Relaxed structures: Fm-3m TbN(100) on P-1 HfZrO4(101) [baddeleyite (-101)]

6 cells of TbN(100) on 2 of HfZrO4(101), with [011] along [10-1]; the film is strained by −0.4% and −3.1% in the plane and +1.0% along its normal. The learned potential PET-MAD placed the film on the substrate, for up to three pairs of terminations. DFT then relaxed up to 6 Å on each side of the interface, with the rest of the substrate held and the rest of the film rigid, and the same atoms of each slab alone.

The interface (20 Hf, 54 N, 80 O, 54 Tb and 20 Zr atoms), relaxed in r2SCAN+rVV10:
228
Lattice="0.001 6.738 0 -10.3872 0 0 0 0 56" pbc="T T F"
O -5.539 0.855 7.475
O -0.345 0.855 7.475
O -6.368 3.836 8.398
O -1.175 3.836 8.398
Zr -5.311 5.802 8.42
Zr -0.117 5.802 8.42
O -9.09 4.189 8.614
O -3.897 4.189 8.614
Zr -10.237 2.324 8.799
Zr -5.044 2.324 8.799
O -9.373 0.339 9.463
O -4.179 0.339 9.463
O -6.825 6.022 9.653
O -1.632 6.022 9.653
Hf -7.577 4.038 10.096
Hf -2.383 4.038 10.096
O -6.472 2.04 10.305
O -1.278 2.04 10.305
O -8.978 2.516 10.633
O -3.784 2.516 10.633
Hf -7.94 0.568 10.847
Hf -2.746 0.568 10.847
O -8.601 5.343 11.374
O -3.408 5.343 11.374
O -6.024 4.213 11.565
O -0.831 4.213 11.565
Zr -5.363 2.322 12.231
Zr -0.17 2.322 12.231
O -6.402 0.323 12.381
O -1.208 0.323 12.381
O -9.065 0.786 12.63
O -3.871 0.786 12.63
Zr -10.119 5.521 12.735
Zr -4.926 5.521 12.735
O -9.47 3.595 13.407
O -4.277 3.595 13.407
O -6.883 2.486 13.597
O -1.69 2.486 13.597
Hf -7.534 0.533 14.209
Hf -2.34 0.533 14.209
O -6.498 5.287 14.357
O -1.305 5.287 14.357
O -8.991 5.774 14.612
O -3.798 5.774 14.612
Hf -7.957 3.79 14.759
Hf -2.764 3.79 14.759
O -8.608 1.837 15.371
O -3.414 1.837 15.371
O -6.02 0.728 15.562
O -0.827 0.728 15.562
Zr -5.374 5.521 16.207
Zr -0.18 5.521 16.207
O -6.427 3.54 16.347
O -1.234 3.54 16.347
O -9.076 4.016 16.59
O -3.882 4.016 16.59
Zr -10.129 2.035 16.73
Zr -4.936 2.035 16.73
O -9.484 0.089 17.375
O -4.29 0.089 17.375
O -6.896 5.718 17.565
O -1.702 5.718 17.565
Hf -7.546 3.766 18.177
Hf -2.352 3.766 18.177
O -6.512 1.782 18.325
O -1.318 1.782 18.325
O -9.005 2.268 18.58
O -3.811 2.268 18.58
Hf -7.97 0.285 18.728
Hf -2.777 0.285 18.728
O -8.62 5.07 19.339
O -3.426 5.07 19.339
O -6.033 3.961 19.53
O -0.839 3.961 19.53
Zr -5.387 2.016 20.175
Zr -0.193 2.016 20.175
O -6.441 0.034 20.315
O -1.247 0.034 20.315
O -9.089 0.511 20.558
O -3.895 0.511 20.558
Zr -10.142 5.267 20.698
Zr -4.948 5.267 20.698
O -9.496 3.322 21.343
O -4.302 3.322 21.343
O -6.909 2.213 21.533
O -1.715 2.213 21.533
Hf -7.551 0.278 22.186
Hf -2.418 0.277 22.159
O -1.317 5.037 22.307
O -6.489 5.067 22.347
O -9.025 5.509 22.528
O -3.834 5.497 22.547
Hf -7.957 3.536 22.65
Hf -2.832 3.509 22.722
O -8.725 1.608 23.189
O -3.566 1.603 23.217
O -6.23 0.447 23.773
O -1.142 0.366 23.792
Zr -0.188 5.224 24.116
O -6.482 3.307 24.289
O -1.286 3.337 24.32
Zr -5.341 5.278 24.25
O -9.077 3.744 24.464
O -3.913 3.705 24.545
Zr -10.198 1.779 24.619
Zr -4.923 1.769 24.822
O -9.324 6.596 25.001
O -4.064 6.639 25.087
Hf -7.679 3.465 25.993
O -6.54 5.35 25.956
O -1.049 5.263 26.063
O -1.109 1.587 26.295
Hf -2.288 3.472 26.33
O -9.055 1.972 26.361
Hf -2.464 0.005 26.465
Hf -8.032 0.054 26.474
O -6.553 1.706 26.463
O -3.65 1.902 26.553
O -3.494 4.965 26.813
O -8.728 4.893 26.945
Tb -0.024 1.768 28.393
N -1.776 3.425 28.464
Tb 0 5.063 28.495
N -1.977 0.067 28.563
N -8.652 0.16 28.582
Tb -6.952 1.781 28.944
Tb -3.713 1.759 28.875
Tb -6.995 5.064 28.942
Tb -3.693 5.104 28.946
N -8.712 3.334 29.024
N -5.3 0.048 29.076
N -5.352 3.456 29.083
Tb -1.81 0.068 31.237
N -0.116 5.139 31.171
Tb -8.799 0.08 31.276
N -0.136 1.72 31.315
N -3.533 1.769 31.277
Tb -8.81 3.424 31.278
Tb -1.802 3.426 31.273
N -7.064 5.132 31.304
Tb -5.316 0.063 31.369
N -7.035 1.724 31.354
Tb -5.299 3.428 31.39
N -3.52 5.094 31.361
N -8.763 0.062 33.778
N -5.301 0.062 33.778
N -1.838 0.062 33.778
Tb -7.032 1.746 33.778
Tb -3.569 1.746 33.778
Tb -0.107 1.746 33.778
N -8.763 3.431 33.778
N -5.3 3.431 33.778
N -1.838 3.431 33.778
Tb -7.031 5.116 33.778
Tb -3.569 5.116 33.778
Tb -0.106 5.116 33.778
Tb -8.763 0.062 36.26
Tb -5.301 0.062 36.26
Tb -1.838 0.062 36.26
N -7.032 1.746 36.26
N -3.569 1.746 36.26
N -0.107 1.746 36.26
Tb -8.763 3.431 36.26
Tb -5.3 3.431 36.26
Tb -1.838 3.431 36.26
N -7.031 5.116 36.26
N -3.569 5.116 36.26
N -0.106 5.116 36.26
N -8.763 0.062 38.741
N -5.301 0.062 38.741
N -1.838 0.062 38.741
Tb -7.032 1.746 38.741
Tb -3.569 1.746 38.741
Tb -0.107 1.746 38.741
N -8.763 3.431 38.741
N -5.3 3.431 38.741
N -1.838 3.431 38.741
Tb -7.031 5.116 38.741
Tb -3.569 5.116 38.741
Tb -0.106 5.116 38.741
Tb -8.763 0.062 41.223
Tb -5.301 0.062 41.223
Tb -1.838 0.062 41.223
N -7.032 1.746 41.223
N -3.569 1.746 41.223
N -0.107 1.746 41.223
Tb -8.763 3.431 41.223
Tb -5.3 3.431 41.223
Tb -1.838 3.431 41.223
N -7.031 5.116 41.223
N -3.569 5.116 41.223
N -0.106 5.116 41.223
N -8.763 0.062 43.705
N -5.301 0.062 43.705
N -1.838 0.062 43.705
Tb -7.032 1.746 43.705
Tb -3.569 1.746 43.705
Tb -0.107 1.746 43.705
N -8.763 3.431 43.705
N -5.3 3.431 43.705
N -1.838 3.431 43.705
Tb -7.031 5.116 43.705
Tb -3.569 5.116 43.705
Tb -0.106 5.116 43.705
Tb -8.76 0.062 46.166
Tb -5.298 0.062 46.166
Tb -1.835 0.062 46.166
N -7.036 1.746 46.181
N -3.574 1.746 46.181
N -0.111 1.746 46.181
Tb -8.76 3.431 46.166
Tb -5.297 3.431 46.166
Tb -1.835 3.431 46.166
N -7.035 5.115 46.181
N -3.573 5.115 46.181
N -0.111 5.115 46.181
N -8.767 0.059 48.522
N -5.304 0.059 48.522
N -1.842 0.059 48.522
N -8.766 3.429 48.522
N -5.304 3.429 48.522
N -1.841 3.429 48.522
Tb -7.032 1.745 48.566
Tb -3.57 1.745 48.566
Tb -0.107 1.745 48.566
Tb -7.031 5.114 48.566
Tb -3.569 5.114 48.566
Tb -0.107 5.114 48.566

The strained slab of Fm-3m TbN(100) alone (54 N and 54 Tb atoms), relaxed in r2SCAN+rVV10:
108
Lattice="0.001 6.738 0 -10.3872 0 0 0 0 33.6" pbc="T T F"
Tb -7.035 1.746 6.946
Tb -3.573 1.746 6.946
Tb -0.11 1.746 6.946
Tb -7.034 5.115 6.946
Tb -3.571 5.115 6.946
Tb -0.109 5.115 6.946
N -8.768 0.062 7.01
N -5.306 0.062 7.01
N -1.844 0.062 7.01
N -8.768 3.431 7.01
N -5.306 3.43 7.01
N -1.843 3.431 7.01
N -7.036 1.746 9.335
N -3.573 1.746 9.335
N -0.111 1.746 9.335
N -7.035 5.116 9.335
N -3.573 5.116 9.335
N -0.11 5.116 9.335
Tb -8.766 0.062 9.363
Tb -5.303 0.062 9.363
Tb -1.841 0.062 9.363
Tb -8.765 3.43 9.363
Tb -5.303 3.43 9.363
Tb -1.841 3.431 9.363
N -8.766 0.062 11.838
N -5.304 0.062 11.838
N -1.841 0.062 11.838
Tb -7.035 1.747 11.838
Tb -3.572 1.747 11.838
Tb -0.11 1.747 11.838
N -8.766 3.431 11.838
N -5.303 3.431 11.838
N -1.841 3.431 11.838
Tb -7.034 5.116 11.838
Tb -3.572 5.116 11.838
Tb -0.109 5.116 11.838
Tb -8.766 0.062 14.32
Tb -5.304 0.062 14.32
Tb -1.841 0.062 14.32
N -7.035 1.747 14.32
N -3.572 1.747 14.32
N -0.11 1.747 14.32
Tb -8.766 3.431 14.32
Tb -5.303 3.431 14.32
Tb -1.841 3.431 14.32
N -7.034 5.116 14.32
N -3.572 5.116 14.32
N -0.109 5.116 14.32
N -8.766 0.062 16.802
N -5.304 0.062 16.802
N -1.841 0.062 16.802
Tb -7.035 1.747 16.802
Tb -3.572 1.747 16.802
Tb -0.11 1.747 16.802
N -8.766 3.431 16.802
N -5.303 3.431 16.802
N -1.841 3.431 16.802
Tb -7.034 5.116 16.802
Tb -3.572 5.116 16.802
Tb -0.109 5.116 16.802
Tb -8.766 0.062 19.283
Tb -5.304 0.062 19.283
Tb -1.841 0.062 19.283
N -7.035 1.747 19.283
N -3.572 1.747 19.283
N -0.11 1.747 19.283
Tb -8.766 3.431 19.283
Tb -5.303 3.431 19.283
Tb -1.841 3.431 19.283
N -7.034 5.116 19.283
N -3.572 5.116 19.283
N -0.109 5.116 19.283
N -8.766 0.062 21.765
N -5.304 0.062 21.765
N -1.841 0.062 21.765
Tb -7.035 1.747 21.765
Tb -3.572 1.747 21.765
Tb -0.11 1.747 21.765
N -8.766 3.431 21.765
N -5.303 3.431 21.765
N -1.841 3.431 21.765
Tb -7.034 5.116 21.765
Tb -3.572 5.116 21.765
Tb -0.109 5.116 21.765
Tb -8.763 0.062 24.226
Tb -5.301 0.062 24.226
Tb -1.839 0.062 24.226
N -7.039 1.746 24.241
N -3.577 1.746 24.241
N -0.114 1.746 24.241
Tb -8.763 3.431 24.226
Tb -5.3 3.431 24.226
Tb -1.838 3.431 24.226
N -7.039 5.115 24.241
N -3.576 5.115 24.241
N -0.114 5.115 24.241
N -8.77 0.06 26.582
N -5.307 0.06 26.582
N -1.845 0.06 26.582
Tb -7.035 1.745 26.626
Tb -3.573 1.745 26.626
Tb -0.11 1.745 26.626
N -8.769 3.429 26.582
N -5.307 3.429 26.582
N -1.844 3.429 26.582
Tb -7.035 5.114 26.626
Tb -3.572 5.114 26.626
Tb -0.11 5.114 26.626

The interface (20 Hf, 54 N, 80 O, 54 Tb and 20 Zr atoms), relaxed in r2SCAN+rVV10:
228
Lattice="0.001 6.738 0 -10.3872 0 0 0 0 56" pbc="T T F"
O -7.329 5.844 7.487
O -2.135 5.844 7.487
O -6.52 2.094 8.388
O -1.327 2.094 8.388
Hf -7.571 4.057 8.414
Hf -2.377 4.057 8.414
O -8.968 2.438 8.593
O -3.774 2.438 8.593
Hf -7.829 0.579 8.796
Hf -2.635 0.579 8.796
O -8.725 5.322 9.427
O -3.531 5.322 9.427
O -6.083 4.267 9.656
O -0.889 4.267 9.656
Zr -5.305 2.293 10.09
Zr -0.112 2.293 10.09
O -6.433 0.296 10.3
O -1.24 0.296 10.3
O -9.071 0.764 10.617
O -3.878 0.764 10.617
Zr -10.131 5.556 10.84
Zr -4.938 5.556 10.84
O -9.462 3.598 11.376
O -4.268 3.598 11.376
O -6.862 2.464 11.58
O -1.668 2.464 11.58
Hf -7.533 0.568 12.206
Hf -2.339 0.568 12.206
O -6.511 5.305 12.369
O -1.318 5.305 12.369
O -8.998 5.781 12.633
O -3.805 5.781 12.633
Hf -7.953 3.766 12.738
Hf -2.759 3.766 12.738
O -8.608 1.837 13.38
O -3.414 1.837 13.38
O -6.02 0.728 13.571
O -0.827 0.728 13.571
Zr -5.374 5.521 14.216
Zr -0.18 5.521 14.216
O -6.427 3.54 14.356
O -1.234 3.54 14.356
O -9.076 4.016 14.599
O -3.882 4.016 14.599
Zr -10.129 2.035 14.738
Zr -4.936 2.035 14.738
O -9.484 0.089 15.384
O -4.29 0.089 15.384
O -6.896 5.718 15.574
O -1.702 5.718 15.574
Hf -7.546 3.766 16.186
Hf -2.352 3.766 16.186
O -6.512 1.782 16.334
O -1.318 1.782 16.334
O -9.005 2.268 16.589
O -3.811 2.268 16.589
Hf -7.97 0.285 16.737
Hf -2.777 0.285 16.737
O -8.62 5.07 17.348
O -3.426 5.07 17.348
O -6.033 3.961 17.539
O -0.839 3.961 17.539
Zr -5.387 2.016 18.184
Zr -0.193 2.016 18.184
O -6.441 0.034 18.324
O -1.247 0.034 18.324
O -9.089 0.511 18.567
O -3.895 0.511 18.567
Zr -10.142 5.267 18.707
Zr -4.948 5.267 18.707
O -9.496 3.322 19.352
O -4.302 3.322 19.352
O -6.909 2.213 19.542
O -1.715 2.213 19.542
Hf -7.559 0.261 20.154
Hf -2.366 0.261 20.154
O -6.524 5.015 20.302
O -1.331 5.015 20.302
O -9.017 5.501 20.557
O -3.823 5.501 20.557
Hf -7.983 3.517 20.705
Hf -2.789 3.517 20.705
O -8.633 1.565 21.316
O -3.44 1.565 21.316
O -6.046 0.456 21.507
O -0.852 0.456 21.507
Zr -5.403 5.267 22.19
Zr -0.154 5.267 22.166
O -6.482 3.323 22.345
O -1.268 3.304 22.311
O -9.098 3.741 22.53
O -3.904 3.749 22.515
Zr -4.986 1.782 22.624
Zr -10.114 1.758 22.7
O -9.377 6.595 23.216
O -4.207 6.599 23.177
O -6.724 5.435 23.796
O -1.417 5.345 23.853
Hf -2.401 3.463 24.109
Hf -7.629 3.523 24.225
O -6.508 1.544 24.265
O -1.322 1.572 24.29
O -9.039 1.962 24.543
O -3.876 1.995 24.464
Hf -2.775 0.026 24.634
Hf -8.038 0.016 24.826
O -3.652 4.841 24.976
O -8.891 4.882 25.062
O -6.471 3.584 25.929
Zr -5.324 1.714 25.992
O -1.577 3.49 26.05
O -3.942 0.207 26.344
Zr -0.306 1.724 26.315
O -1.509 6.603 26.308
Zr -4.968 5.037 26.444
Zr -0.142 4.997 26.413
O -6.472 6.699 26.448
O -9.322 0.143 26.525
O -9.499 3.228 26.802
O -4.268 3.15 26.942
Tb -2.574 0.019 28.396
N -0.807 1.678 28.485
Tb -2.595 3.319 28.486
N -0.628 5.058 28.544
N -4.326 5.147 28.594
Tb -9.268 0.008 28.856
Tb -6.029 0.031 28.941
Tb -5.985 3.318 28.942
Tb -9.291 3.36 28.935
N -4.27 1.587 29.012
N -7.632 1.708 29.069
N -7.676 5.037 29.066
N -2.48 3.392 31.162
Tb -0.784 5.058 31.232
N -9.45 0.018 31.264
Tb -4.17 1.677 31.269
Tb -0.792 1.677 31.251
N -9.463 3.349 31.349
N -5.92 3.383 31.296
Tb -4.181 5.069 31.264
N -5.949 6.716 31.343
N -2.46 6.711 31.304
Tb -7.684 1.68 31.379
Tb -7.668 5.054 31.359
N -7.682 1.683 33.767
N -4.219 1.683 33.767
N -0.757 1.683 33.767
Tb -9.413 3.368 33.767
Tb -5.95 3.368 33.767
Tb -2.488 3.368 33.767
N -7.681 5.052 33.767
N -4.219 5.052 33.767
N -0.756 5.052 33.767
Tb -9.412 6.737 33.767
Tb -5.95 6.737 33.767
Tb -2.487 6.737 33.767
Tb -7.682 1.683 36.249
Tb -4.219 1.683 36.249
Tb -0.757 1.683 36.249
N -9.413 3.368 36.249
N -5.95 3.368 36.249
N -2.488 3.368 36.249
Tb -7.681 5.052 36.249
Tb -4.219 5.052 36.249
Tb -0.756 5.052 36.249
N -9.412 6.737 36.249
N -5.95 6.737 36.249
N -2.487 6.737 36.249
N -7.682 1.683 38.73
N -4.219 1.683 38.73
N -0.757 1.683 38.73
Tb -9.413 3.368 38.73
Tb -5.95 3.368 38.73
Tb -2.488 3.368 38.73
N -7.681 5.052 38.73
N -4.219 5.052 38.73
N -0.756 5.052 38.73
Tb -9.412 6.737 38.73
Tb -5.95 6.737 38.73
Tb -2.487 6.737 38.73
Tb -7.682 1.683 41.212
Tb -4.219 1.683 41.212
Tb -0.757 1.683 41.212
N -9.413 3.368 41.212
N -5.95 3.368 41.212
N -2.488 3.368 41.212
Tb -7.681 5.052 41.212
Tb -4.219 5.052 41.212
Tb -0.756 5.052 41.212
N -9.412 6.737 41.212
N -5.95 6.737 41.212
N -2.487 6.737 41.212
N -7.682 1.683 43.694
N -4.219 1.683 43.694
N -0.757 1.683 43.694
Tb -9.413 3.368 43.694
Tb -5.95 3.368 43.694
Tb -2.488 3.368 43.694
N -7.681 5.052 43.694
N -4.219 5.052 43.694
N -0.756 5.052 43.694
Tb -9.412 6.737 43.694
Tb -5.95 6.737 43.694
Tb -2.487 6.737 43.694
Tb -7.679 1.683 46.155
Tb -4.216 1.683 46.155
Tb -0.754 1.683 46.155
N -9.417 3.367 46.17
N -5.955 3.367 46.17
N -2.492 3.367 46.17
Tb -7.678 5.053 46.155
Tb -4.216 5.053 46.155
Tb -0.754 5.053 46.155
N -9.416 6.736 46.17
N -5.954 6.736 46.17
N -2.492 6.736 46.17
N -7.685 1.681 48.51
N -4.223 1.681 48.51
N -0.76 1.681 48.51
N -7.685 5.05 48.51
N -4.222 5.05 48.51
N -0.76 5.05 48.51
Tb -9.413 3.366 48.555
Tb -5.951 3.366 48.555
Tb -2.488 3.366 48.555
Tb -9.412 6.735 48.555
Tb -5.95 6.735 48.555
Tb -2.488 6.735 48.555
